Relaxed structures from a DFT study of an O vacancy near the interface of SiO2 on Si(001)

They can include metastable forms and reference structures, such as a clean host or a free molecule. Learned potentials proposed many of the starting structures, and made any amorphous part.

A periodic cell (H6O85Si166, charge +2), relaxed in r2SCAN:
257
Lattice="12.1738 0 0 0 12.1738 0 -0.3008 0.1299 29.8115" pbc="T T T"
O 0.943 8.318 0.011
O 5.966 6.055 0.111
Si 9.37 11.236 0.092
O 3.818 1.379 0.247
Si 2.438 8.958 0.359
O 10.421 10.07 0.48
Si 2.267 0.925 0.553
Si 4.471 5.552 0.622
Si 11.705 7.658 0.618
Si 7.121 10.559 0.615
Si 5.301 1.917 0.702
Si 11.901 3.902 0.73
Si 7.458 6.603 0.664
Si 9.551 3.273 0.889
O 9.89 0.288 1.004
Si 2.326 10.974 1.705
Si 3.518 7.353 1.817
Si 6.124 0.064 1.932
Si 7.204 8.582 1.928
Si 10.9 9.42 1.926
Si 1.111 2.439 1.968
Si 8.412 4.954 2.038
Si 12.101 5.858 1.998
Si 4.817 3.737 2.079
Si 9.664 1.375 2.207
Si 4.185 11.546 3.147
Si 1.771 6.639 3.248
Si 5.328 8.003 3.232
Si 0.517 10.396 3.163
Si 2.925 3.13 3.32
Si 9.038 9.075 3.33
Si 7.814 0.67 3.435
Si 6.644 4.273 3.412
Si 10.245 5.539 3.39
Si 11.577 1.771 3.451
Si 3.561 1.207 4.574
Si 5.992 6.169 4.648
Si 1.135 8.54 4.559
Si 4.764 9.792 4.639
Si 10.879 3.666 4.707
Si 2.365 4.911 4.729
Si 8.454 10.947 4.68
Si -0.041 12.097 4.727
Si 7.216 2.465 4.792
Si 9.655 7.331 4.768
Si 1.788 0.593 6.019
Si 5.345 1.824 6.027
Si 4.207 5.514 6.042
Si 11.528 7.956 6.022
Si 2.944 9.145 5.979
Si 6.606 10.355 6.016
Si 9.069 3.06 6.086
Si 0.527 4.296 6.052
Si 7.806 6.722 6.062
Si 10.271 11.544 6.052
Si 9.681 1.217 7.408
Si 1.154 2.44 7.373
Si 4.787 3.662 7.392
Si 8.436 4.892 7.422
Si -0.067 6.125 7.402
Si 3.578 7.341 7.388
Si 7.215 8.548 7.419
Si 10.893 9.744 7.425
Si 2.374 10.954 7.391
Si 6.001 12.184 7.388
Si 7.834 0.625 8.741
Si 11.507 1.845 8.747
Si 2.97 3.059 8.744
Si 6.614 4.258 8.765
Si 10.282 5.507 8.756
Si 1.767 6.71 8.752
Si 5.402 7.921 8.775
Si 9.055 9.132 8.774
Si 0.544 10.38 8.762
Si 4.185 11.563 8.753
Si 3.579 1.231 10.103
Si 7.249 2.446 10.123
Si 10.912 3.678 10.113
Si 2.385 4.88 10.114
Si 6.003 6.077 10.14
Si 9.65 7.294 10.137
Si 1.142 8.534 10.094
Si 4.801 9.754 10.121
Si 8.454 10.985 10.104
Si -0.056 12.215 10.119
Si 1.76 0.646 11.488
Si 5.41 1.832 11.453
Si 9.084 3.085 11.471
Si 0.588 4.256 11.477
Si 4.19 5.473 11.522
Si 7.838 6.661 11.517
Si 11.496 7.912 11.461
Si 2.962 9.124 11.451
Si 6.626 10.383 11.464
Si 10.274 11.616 11.456
Si 9.705 1.282 12.826
Si -0.014 6.086 12.804
Si 3.555 7.328 12.847
Si 7.205 8.534 12.784
Si 10.857 9.758 12.762
Si 2.352 10.95 12.776
Si 6.02 12.21 12.832
Si 1.209 2.466 12.901
Si 4.826 3.622 12.857
Si 8.471 4.845 12.923
Si 9.013 9.186 14.12
Si 0.51 10.32 14.109
Si 4.161 11.539 14.136
Si 7.854 0.732 14.162
Si 11.519 1.885 14.219
Si 10.393 5.482 14.202
Si 5.396 7.959 14.176
Si 3.074 2.996 14.297
Si 6.609 4.203 14.284
Si 1.758 6.679 14.251
Si 9.746 7.384 15.416
Si 8.393 11.048 15.434
Si -0.073 12.152 15.445
Si 6 6.138 15.487
Si 1.064 8.524 15.548
Si 4.796 9.768 15.546
Si 3.632 1.088 15.636
Si 2.534 4.885 15.6
Si 10.968 3.684 15.658
Si 7.185 2.373 15.754
Si 7.974 6.571 16.66
Si 10.296 11.431 16.739
Si 1.819 0.103 16.826
Si 2.844 9.334 16.826
Si 6.465 10.914 16.785
Si 8.928 3.531 16.903
Si 11.261 8.445 16.904
Si 5.581 1.036 17.009
Si 0.736 4.306 16.956
Si 4.336 5.553 17.024
O 8.328 5.045 17.119
O 10.758 9.945 17.249
O 2.336 10.801 17.312
O 0.386 5.753 17.608
H 4.814 4.314 17.709
H 10.039 0.131 17.913
O 7.871 7.612 17.901
O 1.37 0.778 18.23
O 1.184 3.357 18.204
O 3.079 8.395 18.153
O 6.918 10.143 18.169
O 9.262 3.078 18.437
O 11.34 7.819 18.4
Si 4.16 7.281 18.658
Si 7.049 8.659 18.816
Si 11.708 6.32 18.862
O 5.553 8.063 18.935
O 10.36 5.457 19.02
Si 1.707 2.102 19.084
Si 4.704 1.282 19.237
O 3.321 2.181 19.3
Si 9.693 4.114 19.625
O 4.346 11.937 19.73
O 3.732 6.699 20.126
O 5.814 1.927 20.226
O 0.441 6.322 20.173
O 7.846 8.782 20.203
O 0.876 1.997 20.465
O 10.828 3.396 20.484
O 8.402 4.544 20.462
H 2.131 10.959 20.505
O 6.07 5.666 20.79
O 10.672 0.825 21.03
Si 3.455 11.349 20.983
H 2.414 7.94 21.137
O 8.791 11.087 21.115
Si 11.595 2.16 21.157
Si 4.718 6.332 21.387
O 8.125 1.407 21.456
Si 7.258 4.861 21.538
Si 8.128 9.669 21.531
Si 6.614 1.935 21.644
O 4.18 10.067 21.65
Si 9.291 0.317 21.731
Si 0.533 6.912 21.675
O 1.737 7.976 21.82
O 11.316 7.647 22.029
O 3.33 0.368 22.074
O 6.69 3.471 22.146
O 5.103 7.685 22.17
O 3.982 5.243 22.317
O 6.707 9.853 22.269
O 9.14 8.949 22.54
O 0.714 5.625 22.637
Si 5.234 9.252 22.553
O 5.812 1.037 22.736
O 11.783 2.551 22.716
O 7.777 5.79 22.759
O 3.841 2.686 23.132
Si 4.242 1.126 23.169
O 9.943 4.473 23.19
Si 10.374 8.183 23.215
O 9.558 0.166 23.321
Si 3.84 4.228 23.57
Si 10.988 3.422 23.833
Si 8.958 5.581 23.847
O 9.774 6.951 24.087
O 4.961 9.419 24.145
Si 1.02 5.261 24.174
O 11.244 9.122 24.215
O 2.429 4.511 24.292
O 4.005 0.413 24.606
Si 10.073 0.78 24.731
O 10.113 2.403 24.717
O -0.113 4.237 24.725
O 5.003 4.512 24.669
O 1.385 12.157 24.893
O 1.019 6.619 25.033
O 4.721 7.061 25.17
O 8.378 5.064 25.257
Si 5.357 8.524 25.436
O 6.977 8.471 25.629
Si -0.074 12.275 25.635
Si 2.818 0.13 25.664
Si 11.102 9.362 25.819
O 8.982 0.394 25.859
Si 4.897 5.612 25.855
O 9.505 9.375 26.059
O 11.782 10.776 26.257
Si 1.032 7.345 26.468
O 2.196 8.463 26.47
Si 8.005 9.238 26.62
O 3.012 11.001 26.601
O 0.15 1.368 26.689
O 2.76 1.403 26.676
Si 7.716 5.048 26.72
O 6.25 5.723 26.727
O 11.799 8.142 26.65
O 3.639 5.227 26.782
O 4.716 9.089 26.819
O 7.401 10.722 26.857
O 7.43 3.53 27.18
Si 3.193 9.51 27.175
Si 8.245 12.062 27.176
Si 1.461 1.943 27.48
O 1.325 6.197 27.599
O 1.694 3.554 27.668
O 8.699 5.849 27.745
O 7.259 1.006 27.787
Si 2.429 5.008 27.815
O 8.137 8.451 28.031
O 9.32 11.702 28.341
Si 7.277 2.498 28.396
Si 8.714 7.124 28.768
O 2.932 9.432 28.787
O 1.259 1.207 28.919
H -0.165 4.272 29.138
H 6.009 10.469 29.202
O 5.892 2.606 29.255
O 8.554 2.79 29.345
O 3.12 5.173 29.285
O 10.243 7.39 29.323

A periodic cell (H6O85Si166), relaxed in r2SCAN:
257
Lattice="12.1738 0 0 0 12.1738 0 -0.3008 0.1299 29.8115" pbc="T T T"
O 0.947 8.321 -0.002
O 5.971 6.058 0.104
Si 9.36 11.238 0.104
O 3.817 1.372 0.228
Si 2.44 8.959 0.38
O 10.425 10.087 0.483
Si 2.268 0.912 0.569
Si 4.479 5.55 0.641
Si 11.713 7.665 0.631
Si 7.117 10.554 0.632
Si 5.293 1.911 0.714
Si 11.909 3.898 0.741
Si 7.458 6.601 0.679
Si 9.562 3.277 0.897
O 9.871 0.306 0.993
Si 2.325 10.969 1.694
Si 3.519 7.349 1.807
Si 6.121 0.066 1.933
Si 7.208 8.577 1.935
Si 10.908 9.422 1.926
Si 1.122 2.429 1.963
Si 8.416 4.955 2.042
Si 12.103 5.861 1.984
Si 4.821 3.732 2.074
Si 9.664 1.382 2.213
Si 5.326 8.003 3.238
Si 0.517 10.403 3.171
Si 4.181 11.546 3.154
Si 2.925 3.134 3.325
Si 1.772 6.638 3.251
Si 9.043 9.083 3.334
Si 7.814 0.676 3.438
Si 11.583 1.769 3.45
Si 6.645 4.274 3.414
Si 10.252 5.545 3.391
Si 1.133 8.538 4.547
Si 3.554 1.21 4.566
Si 5.997 6.172 4.642
Si 4.761 9.793 4.635
Si 10.882 3.667 4.695
Si 2.373 4.917 4.722
Si 8.45 10.95 4.675
Si -0.042 12.099 4.726
Si 7.213 2.471 4.79
Si 9.66 7.334 4.763
Si 1.788 0.598 6.02
Si 5.342 1.822 6.023
Si 0.53 4.297 6.045
Si 4.21 5.521 6.042
Si 11.531 7.959 6.023
Si 2.939 9.144 5.977
Si 6.604 10.357 6.017
Si 9.073 3.062 6.082
Si 7.807 6.726 6.06
Si 10.27 11.545 6.051
Si 9.68 1.218 7.4
Si 1.155 2.446 7.368
Si 4.788 3.666 7.383
Si 8.439 4.894 7.415
Si -0.063 6.124 7.394
Si 3.579 7.343 7.384
Si 7.216 8.548 7.414
Si 10.891 9.744 7.422
Si 2.368 10.954 7.383
Si 5.997 12.184 7.382
Si 7.835 0.626 8.737
Si 11.508 1.846 8.743
Si 2.969 3.066 8.741
Si 4.184 11.56 8.75
Si 6.612 4.26 8.76
Si 10.282 5.511 8.752
Si 1.765 6.713 8.751
Si 5.401 7.926 8.773
Si 9.056 9.131 8.775
Si 0.544 10.38 8.761
Si 3.576 1.233 10.093
Si 7.248 2.447 10.116
Si 10.913 3.68 10.107
Si 2.388 4.886 10.114
Si 6.003 6.08 10.137
Si 9.653 7.294 10.14
Si 1.138 8.536 10.097
Si 4.799 9.755 10.12
Si 8.451 10.985 10.102
Si -0.059 12.215 10.118
Si 5.407 1.831 11.447
Si 2.963 9.126 11.447
Si 1.762 0.647 11.485
Si 9.081 3.088 11.468
Si 0.584 4.261 11.474
Si 4.186 5.481 11.522
Si 7.834 6.662 11.514
Si 11.496 7.914 11.464
Si 6.627 10.381 11.463
Si 10.276 11.611 11.457
Si 9.702 1.282 12.822
Si -0.016 6.086 12.812
Si 7.207 8.534 12.79
Si 10.854 9.757 12.775
Si 2.35 10.95 12.776
Si 6.017 12.209 12.828
Si 1.206 2.469 12.896
Si 4.826 3.624 12.852
Si 8.471 4.847 12.925
Si 3.551 7.336 12.855
Si 9.012 9.179 14.12
Si 0.519 10.318 14.105
Si 4.165 11.538 14.133
Si 7.853 0.729 14.159
Si 11.519 1.882 14.217
Si 10.385 5.486 14.199
Si 1.754 6.687 14.248
Si 5.395 7.961 14.169
Si 3.071 2.999 14.291
Si 6.602 4.205 14.28
Si 9.743 7.382 15.436
Si 8.396 11.048 15.436
Si -0.07 12.148 15.444
Si 6.001 6.143 15.491
Si 3.628 1.089 15.631
Si 2.526 4.887 15.597
Si 1.068 8.53 15.564
Si 4.797 9.766 15.553
Si 7.185 2.374 15.748
Si 10.962 3.683 15.653
Si 7.968 6.566 16.651
Si 10.301 11.424 16.732
Si 1.821 0.099 16.821
Si 2.85 9.338 16.819
Si 6.47 10.908 16.776
Si 8.924 3.531 16.895
Si 0.731 4.299 16.943
Si 11.266 8.444 16.892
Si 5.582 1.03 16.997
Si 4.327 5.557 17.014
O 8.324 5.042 17.137
O 10.753 9.941 17.263
O 2.343 10.805 17.324
O 0.381 5.74 17.614
H 4.808 4.331 17.721
H 10.045 0.13 17.904
O 7.866 7.6 17.908
O 1.371 0.771 18.234
O 1.183 3.354 18.201
O 3.082 8.408 18.164
O 6.914 10.139 18.174
O 9.264 3.077 18.436
O 11.351 7.822 18.401
Si 4.158 7.283 18.648
Si 7.046 8.653 18.809
Si 11.704 6.323 18.855
O 10.353 5.467 19.035
O 5.552 8.057 18.956
Si 1.707 2.099 19.074
Si 4.708 1.281 19.22
O 3.321 2.175 19.307
Si 9.689 4.115 19.617
O 4.355 11.94 19.737
O 3.728 6.697 20.122
O 5.813 1.926 20.224
O 0.434 6.315 20.174
O 7.846 8.78 20.203
O 0.874 2 20.461
O 10.82 3.398 20.487
O 8.4 4.536 20.469
H 2.134 10.96 20.504
O 6.07 5.665 20.795
O 10.671 0.827 21.035
Si 3.458 11.351 20.979
H 2.406 7.926 21.111
O 8.792 11.086 21.122
Si 11.595 2.164 21.151
Si 4.714 6.334 21.379
O 8.122 1.404 21.464
Si 7.256 4.857 21.54
Si 8.126 9.665 21.526
Si 6.609 1.932 21.639
Si 9.292 0.317 21.735
Si 0.529 6.91 21.669
O 4.179 10.07 21.655
O 1.741 7.968 21.807
O 11.317 7.651 22.031
O 3.324 0.365 22.078
O 6.686 3.467 22.149
O 5.099 7.684 22.171
O 3.981 5.243 22.314
O 6.707 9.85 22.27
O 9.137 8.946 22.541
O 0.71 5.629 22.641
Si 5.233 9.25 22.553
O 5.809 1.034 22.734
O 11.786 2.555 22.712
O 7.774 5.783 22.765
O 3.843 2.685 23.132
Si 4.24 1.123 23.169
O 9.941 4.471 23.196
Si 10.372 8.182 23.216
O 9.562 0.165 23.325
Si 3.841 4.229 23.567
Si 10.991 3.42 23.832
Si 8.954 5.577 23.855
O 9.772 6.947 24.085
O 4.962 9.418 24.145
Si 1.02 5.264 24.176
O 11.241 9.121 24.217
O 2.427 4.507 24.283
O 4.005 0.412 24.606
Si 10.078 0.776 24.737
O 10.119 2.399 24.717
O -0.113 4.239 24.725
O 5.002 4.515 24.666
O 1.388 12.148 24.896
O 1.026 6.62 25.035
O 4.721 7.061 25.164
O 8.378 5.063 25.265
Si 5.357 8.523 25.439
O 6.978 8.474 25.628
Si -0.069 12.272 25.643
Si 2.821 0.124 25.669
Si 11.1 9.357 25.824
O 8.988 0.391 25.862
Si 4.895 5.613 25.856
O 9.503 9.371 26.059
O 11.783 10.771 26.258
Si 1.038 7.341 26.478
O 2.197 8.463 26.472
O 11.801 8.136 26.646
Si 8.004 9.239 26.629
O 3.02 10.993 26.597
O 0.158 1.366 26.689
O 2.762 1.398 26.677
Si 7.717 5.055 26.733
O 6.249 5.73 26.72
O 3.634 5.225 26.772
O 4.716 9.084 26.82
O 7.401 10.727 26.845
O 7.423 3.539 27.191
Si 3.194 9.505 27.191
Si 8.245 12.066 27.184
Si 1.468 1.935 27.497
O 1.328 6.188 27.598
O 1.704 3.548 27.666
O 8.699 5.865 27.745
O 7.261 1.019 27.775
Si 2.438 5.002 27.827
O 8.132 8.453 28.034
O 9.312 11.697 28.345
Si 7.276 2.503 28.411
Si 8.716 7.132 28.789
O 2.935 9.43 28.792
O 1.261 1.19 28.921
H -0.174 4.267 29.142
H 6.017 10.466 29.208
O 5.889 2.6 29.258
O 8.56 2.797 29.344
O 3.137 5.169 29.282
O 10.247 7.407 29.32

A periodic cell (H6O85Si166), relaxed in HSE06:
257
Lattice="12.1738 0 0 0 12.1738 0 -0.3008 0.1299 29.8115" pbc="T T T"
O 0.943 8.342 0.031
O 5.972 6.086 0.135
Si 9.361 11.267 0.13
O 3.819 1.378 0.268
Si 2.435 8.98 0.397
O 10.431 10.129 0.521
Si 2.268 0.93 0.598
Si 5.295 1.922 0.737
Si 4.478 5.575 0.652
Si 7.457 6.626 0.704
Si 11.705 7.691 0.655
Si 7.122 10.576 0.661
Si 11.904 3.918 0.779
Si 9.559 3.305 0.933
O 9.853 0.345 1.008
Si 2.323 10.987 1.717
Si 3.515 7.37 1.821
Si 6.119 0.082 1.961
Si 1.119 2.447 1.99
Si 12.098 5.886 2.008
Si 7.206 8.6 1.961
Si 10.907 9.446 1.952
Si 4.818 3.753 2.083
Si 8.413 4.983 2.071
Si 9.658 1.407 2.238
Si 0.519 10.42 3.194
Si 4.179 11.562 3.172
Si 2.925 3.156 3.34
Si 1.771 6.659 3.267
Si 5.321 8.022 3.253
Si 6.639 4.294 3.429
Si 10.25 5.568 3.413
Si 9.041 9.101 3.356
Si 7.81 0.694 3.462
Si 11.581 1.784 3.468
Si 3.552 1.229 4.576
Si 1.134 8.555 4.563
Si 10.88 3.686 4.706
Si 2.371 4.937 4.734
Si 5.993 6.192 4.653
Si 4.758 9.81 4.651
Si 8.448 10.968 4.692
Si -0.045 12.115 4.743
Si 7.208 2.492 4.804
Si 9.658 7.355 4.783
Si 1.787 0.617 6.028
Si 5.337 1.84 6.032
Si 11.532 7.978 6.035
Si 2.937 9.161 5.989
Si 6.602 10.374 6.028
Si 9.07 3.082 6.089
Si 0.528 4.315 6.052
Si 4.208 5.54 6.051
Si 7.803 6.745 6.069
Si 10.268 11.562 6.064
Si 9.677 1.238 7.404
Si 1.153 2.465 7.371
Si 4.785 3.684 7.387
Si 8.437 4.913 7.42
Si -0.064 6.141 7.399
Si 3.577 7.361 7.391
Si 7.213 8.566 7.421
Si 10.89 9.762 7.43
Si 2.366 10.974 7.388
Si 5.994 12.203 7.387
Si 7.833 0.645 8.737
Si 11.505 1.865 8.743
Si 2.967 3.084 8.741
Si 6.61 4.277 8.76
Si 10.28 5.529 8.752
Si 1.763 6.73 8.753
Si 5.399 7.944 8.776
Si 9.053 9.148 8.777
Si 0.542 10.401 8.763
Si 4.182 11.579 8.751
Si -0.062 0.062 10.115
Si 3.574 1.252 10.091
Si 7.246 2.465 10.113
Si 10.91 3.698 10.104
Si 2.385 4.903 10.111
Si 6.002 6.096 10.134
Si 9.65 7.31 10.137
Si 1.136 8.554 10.093
Si 4.797 9.774 10.117
Si 8.449 11.003 10.098
Si 5.405 1.85 11.441
Si 2.961 9.144 11.439
Si 10.274 11.631 11.449
Si 1.759 0.667 11.478
Si 9.078 3.105 11.461
Si 0.582 4.277 11.467
Si 4.184 5.497 11.515
Si 7.832 6.676 11.507
Si 11.493 7.931 11.455
Si 6.625 10.401 11.454
Si 6.017 0.055 12.817
Si 9.7 1.301 12.813
Si 4.822 3.641 12.842
Si -0.019 6.103 12.799
Si 3.549 7.352 12.841
Si 7.204 8.552 12.773
Si 10.853 9.776 12.76
Si 2.346 10.968 12.762
Si 1.204 2.487 12.888
Si 8.467 4.862 12.916
Si 7.85 0.75 14.148
Si 5.393 7.979 14.148
Si 9.008 9.201 14.098
Si 0.518 10.333 14.088
Si 4.162 11.558 14.112
Si 11.516 1.899 14.204
Si 10.382 5.502 14.182
Si 1.752 6.702 14.229
Si 3.068 3.017 14.281
Si 6.597 4.221 14.269
Si 9.739 7.402 15.406
Si 8.397 11.067 15.416
Si -0.071 12.161 15.425
Si 5.998 6.162 15.469
Si 1.07 8.545 15.541
Si 4.794 9.787 15.522
Si 3.625 1.103 15.612
Si 10.959 3.701 15.636
Si 2.522 4.907 15.582
Si 7.176 2.391 15.736
Si 7.967 6.59 16.625
Si 6.465 10.925 16.745
Si 10.303 11.432 16.712
Si 1.821 0.107 16.799
Si 2.855 9.351 16.793
Si 8.917 3.555 16.874
Si 0.728 4.31 16.928
Si 11.266 8.454 16.861
Si 5.573 1.039 16.982
Si 4.327 5.573 16.99
O 8.323 5.066 17.101
O 10.758 9.949 17.23
O 2.346 10.815 17.294
O 0.38 5.738 17.619
H 4.806 4.344 17.689
H 10.05 0.13 17.888
O 7.868 7.626 17.879
O 3.099 8.418 18.129
O 6.902 10.153 18.138
O 1.374 0.774 18.212
O 1.19 3.347 18.164
O 9.244 3.105 18.416
O 11.342 7.826 18.364
Si 4.169 7.297 18.625
Si 11.693 6.336 18.84
Si 7.049 8.675 18.781
O 5.563 8.065 18.932
O 10.345 5.48 19.024
Si 1.703 2.102 19.051
Si 4.697 1.277 19.217
O 3.315 2.177 19.291
Si 9.679 4.131 19.601
O 4.333 11.948 19.75
O 3.743 6.714 20.102
O 5.81 1.911 20.216
O 0.406 6.346 20.167
O 7.847 8.818 20.172
O 0.858 2.006 20.43
O 10.806 3.397 20.458
O 8.404 4.554 20.467
H 2.12 10.974 20.537
O 6.085 5.692 20.798
O 10.662 0.84 21.044
Si 3.446 11.369 21.003
Si 11.588 2.176 21.133
H 2.402 7.938 21.082
O 8.802 11.094 21.145
Si 4.721 6.352 21.364
O 8.107 1.394 21.477
Si 7.258 4.864 21.536
Si 8.12 9.674 21.514
Si 6.598 1.933 21.633
Si 0.518 6.957 21.651
O 4.173 10.097 21.684
Si 9.29 0.328 21.753
O 1.719 8.027 21.751
O 11.313 7.691 22.032
O 3.316 0.387 22.095
O 6.678 3.472 22.119
O 5.081 7.7 22.165
O 3.99 5.253 22.287
O 6.699 9.853 22.25
O 9.113 8.936 22.527
O 0.724 5.688 22.628
Si 5.23 9.261 22.557
O 5.794 1.058 22.741
O 11.789 2.584 22.686
O 7.769 5.765 22.78
O 3.835 2.709 23.143
Si 4.229 1.149 23.182
O 9.939 4.476 23.206
Si 10.354 8.195 23.212
O 9.57 0.193 23.341
Si 3.845 4.258 23.552
Si 11.008 3.438 23.821
Si 8.953 5.577 23.864
O 9.765 6.953 24.071
Si 1.03 5.305 24.156
O 11.205 9.138 24.221
O 4.981 9.42 24.152
O 2.436 4.556 24.262
O 3.996 0.444 24.621
O 5.004 4.551 24.648
O 10.16 2.415 24.722
O -0.093 4.268 24.694
Si 10.09 0.797 24.753
O 1.387 12.171 24.916
O 1.033 6.648 25.031
O 4.719 7.085 25.201
O 8.395 5.078 25.285
Si 5.358 8.545 25.461
Si 2.818 0.148 25.688
O 6.973 8.503 25.666
Si -0.066 12.283 25.665
Si 11.093 9.366 25.829
O 9.003 0.423 25.883
Si 4.897 5.624 25.858
O 9.504 9.375 26.091
O 11.779 10.778 26.256
Si 1.045 7.357 26.475
O 2.197 8.482 26.489
O 11.808 8.147 26.639
O 3.01 11.014 26.61
O 0.164 1.365 26.721
O 2.761 1.413 26.701
Si 7.724 5.074 26.748
O 6.253 5.732 26.715
Si 8.005 9.264 26.659
O 3.645 5.207 26.773
O 4.707 9.119 26.83
O 7.418 10.758 26.863
O 7.434 3.565 27.221
Si 3.186 9.53 27.207
Si 8.261 12.095 27.203
Si 1.471 1.948 27.523
O 1.344 6.197 27.584
O 1.705 3.561 27.689
O 7.283 1.05 27.795
Si 2.448 5.012 27.83
O 8.688 5.9 27.76
O 8.126 8.482 28.065
Si 7.283 2.528 28.439
O 9.315 11.719 28.371
Si 8.711 7.159 28.81
O 2.923 9.454 28.806
O 1.269 1.214 28.951
H -0.182 4.28 29.179
H 6.021 10.489 29.24
O 5.894 2.601 29.281
O 3.147 5.204 29.281
O 10.238 7.432 29.348
O 8.553 2.838 29.38
